Relaxed crystal structures

C6H2N2TeBr2 (P21/c), relaxed in r2SCAN:
{"group": "P2_1/c", "cell": {"a": 4.092, "b": 19.811, "c": 10.719, "beta": 101.92}, "sites": [["C", "4e", 0.0292, 0.07, 0.2983], ["C", "4e", 0.0977, 0.7072, 0.258], ["C", "4e", 0.1115, 0.1887, 0.3526], ["C", "4e", 0.1916, 0.5862, 0.319], ["C", "4e", 0.1744, 0.1192, 0.3804], ["C", "4e", 0.2584, 0.6585, 0.3489], ["H", "4e", 0.2339, 0.226, 0.4202], ["H", "4e", 0.3417, 0.1055, 0.4687], ["N", "4e", 0.3398, 0.5417, 0.4039], ["N", "4e", 0.4591, 0.6739, 0.4573], ["Te", "4e", 0.389, 0.09, 0.947], ["Br", "4e", 0.126, 0.5218, 0.8399], ["Br", "4e", 0.1811, 0.7004, 0.796]]}

Al2PN (R-3m), relaxed in r2SCAN:
{"group": "R-3m", "cell": {"a": 3.725, "c": 31.335}, "sites": [["Al", "6c", 0, 0, 0.3024], ["Al", "6c", 0, 0, 0.4238], ["N", "6c", 0, 0, 0.363], ["P", "6c", 0, 0, 0.2207]]}
